Relaxed structures: AlVO4

In AlVO4, every V atom was replaced by P, As or Sb. Each began in the structure of AlVO4, and the atoms and the lattice relaxed within its symmetry.

AlVO4 (P2/c), relaxed in vdW-DF3-opt2 (Quantum ESPRESSO):
{"group": "P2/c", "cell": {"a": 4.364, "b": 5.381, "c": 4.722, "beta": 90.1}, "sites": [["Al", "2e", 0, 0.1627, 0.75], ["O", "4g", 0.2329, 0.1202, 0.0887], ["O", "4g", 0.2719, 0.3817, 0.5738], ["V", "2f", 0.5, 0.3246, 0.25]]}

AlPO4 (P2/c), relaxed in r2SCAN (our DFT code):
{"group": "P2/c", "cell": {"a": 4.172, "b": 5.071, "c": 4.492, "beta": 93.02}, "sites": [["Al", "2e", 0, 0.1577, 0.75], ["O", "4g", 0.2476, 0.1328, 0.0994], ["O", "4g", 0.2844, 0.393, 0.5622], ["P", "2f", 0.5, 0.3458, 0.25]]}

AlPO4 (P2/c), relaxed in PBEsol (our DFT code):
{"group": "P2/c", "cell": {"a": 4.183, "b": 5.078, "c": 4.503, "beta": 93.14}, "sites": [["Al", "2e", 0, 0.1584, 0.75], ["O", "4g", 0.2477, 0.1318, 0.0996], ["O", "4g", 0.2839, 0.3938, 0.5617], ["P", "2f", 0.5, 0.3461, 0.25]]}

AlPO4 (P2/c), relaxed in HSE06 (our DFT code):
{"group": "P2/c", "cell": {"a": 4.167, "b": 5.057, "c": 4.478, "beta": 93.13}, "sites": [["Al", "2e", 0, 0.1574, 0.75], ["O", "4g", 0.2478, 0.1336, 0.0999], ["O", "4g", 0.2855, 0.3936, 0.562], ["P", "2f", 0.5, 0.3475, 0.25]]}

AlAsO4 (P2/c), relaxed in PBEsol (our DFT code):
{"group": "P2/c", "cell": {"a": 4.298, "b": 5.263, "c": 4.715, "beta": 92.08}, "sites": [["Al", "2e", 0, 0.1525, 0.75], ["As", "2f", 0.5, 0.3388, 0.25], ["O", "4g", 0.2363, 0.1184, 0.0872], ["O", "4g", 0.2722, 0.3894, 0.5713]]}

AlAsO4 (P2/c), relaxed in vdW-DF3-opt2 (Quantum ESPRESSO):
{"group": "P2/c", "cell": {"a": 4.326, "b": 5.319, "c": 4.767, "beta": 91.86}, "sites": [["Al", "2e", 0, 0.1524, 0.75], ["As", "2f", 0.5, 0.3375, 0.25], ["O", "4g", 0.235, 0.1162, 0.0851], ["O", "4g", 0.2697, 0.389, 0.573]]}

AlAsO4 (P2/c), relaxed in HSE06 (our DFT code):
{"group": "P2/c", "cell": {"a": 4.28, "b": 5.236, "c": 4.683, "beta": 92.07}, "sites": [["Al", "2e", 0, 0.1516, 0.75], ["As", "2f", 0.5, 0.3402, 0.25], ["O", "4g", 0.2366, 0.1211, 0.0884], ["O", "4g", 0.275, 0.3889, 0.5713]]}

AlAsO4 (P2/c), relaxed in LDA (CP2K):
{"group": "P2/c", "cell": {"a": 4.259, "b": 5.232, "c": 4.69, "beta": 92.03}, "sites": [["Al", "2e", 0, 0.1518, 0.75], ["As", "2f", 0.5, 0.3383, 0.25], ["O", "4g", 0.2357, 0.1162, 0.0856], ["O", "4g", 0.2698, 0.3896, 0.572]]}

AlSbO4 (P2/c), relaxed in r2SCAN (our DFT code):
{"group": "P2/c", "cell": {"a": 4.463, "b": 5.453, "c": 4.928, "beta": 90.21}, "sites": [["Al", "2e", 0, 0.1471, 0.75], ["O", "4g", 0.2233, 0.1069, 0.4268], ["O", "4g", 0.2637, 0.3838, 0.9127], ["Sb", "2f", 0.5, 0.3274, 0.25]]}

AlSbO4 (P2/c), relaxed in PBEsol (our DFT code):
{"group": "P2/c", "cell": {"a": 4.475, "b": 5.464, "c": 4.941, "beta": 90.24}, "sites": [["Al", "2e", 0, 0.148, 0.75], ["O", "4g", 0.2232, 0.105, 0.4279], ["O", "4g", 0.2624, 0.3847, 0.9128], ["Sb", "2f", 0.5, 0.3262, 0.25]]}

AlSbO4 (P2/c), relaxed in HSE06 (our DFT code):
{"group": "P2/c", "cell": {"a": 4.458, "b": 5.442, "c": 4.916, "beta": 90.14}, "sites": [["Al", "2e", 0, 0.1468, 0.75], ["O", "4g", 0.2235, 0.1076, 0.4261], ["O", "4g", 0.2651, 0.3838, 0.9132], ["Sb", "2f", 0.5, 0.3278, 0.25]]}

AlSbO4 (P2/c), held on the lattice of AlVO4, relaxed in r2SCAN (our DFT code):
{"group": "P2/c", "cell": {"a": 4.346, "b": 5.354, "c": 4.693, "beta": 90.03}, "sites": [["Al", "2e", 0, 0.151, 0.75], ["O", "4g", 0.227, 0.1006, 0.0699], ["O", "4g", 0.2569, 0.3875, 0.5896], ["Sb", "2f", 0.5, 0.3232, 0.25]]}

AlSbO4 (P2/c), held on the lattice of AlVO4, relaxed in PBEsol (our DFT code):
{"group": "P2/c", "cell": {"a": 4.349, "b": 5.349, "c": 4.695, "beta": 90.09}, "sites": [["Al", "2e", 0, 0.1525, 0.75], ["O", "4g", 0.2275, 0.0978, 0.0684], ["O", "4g", 0.2551, 0.389, 0.5892], ["Sb", "2f", 0.5, 0.3216, 0.25]]}

AlSbO4 (P2/c), held on the lattice of AlVO4, relaxed in HSE06 (our DFT code):
{"group": "P2/c", "cell": {"a": 4.339, "b": 5.343, "c": 4.668, "beta": 90.04}, "sites": [["Al", "2e", 0, 0.1514, 0.75], ["O", "4g", 0.2272, 0.1007, 0.0701], ["O", "4g", 0.2577, 0.3878, 0.5896], ["Sb", "2f", 0.5, 0.3229, 0.25]]}
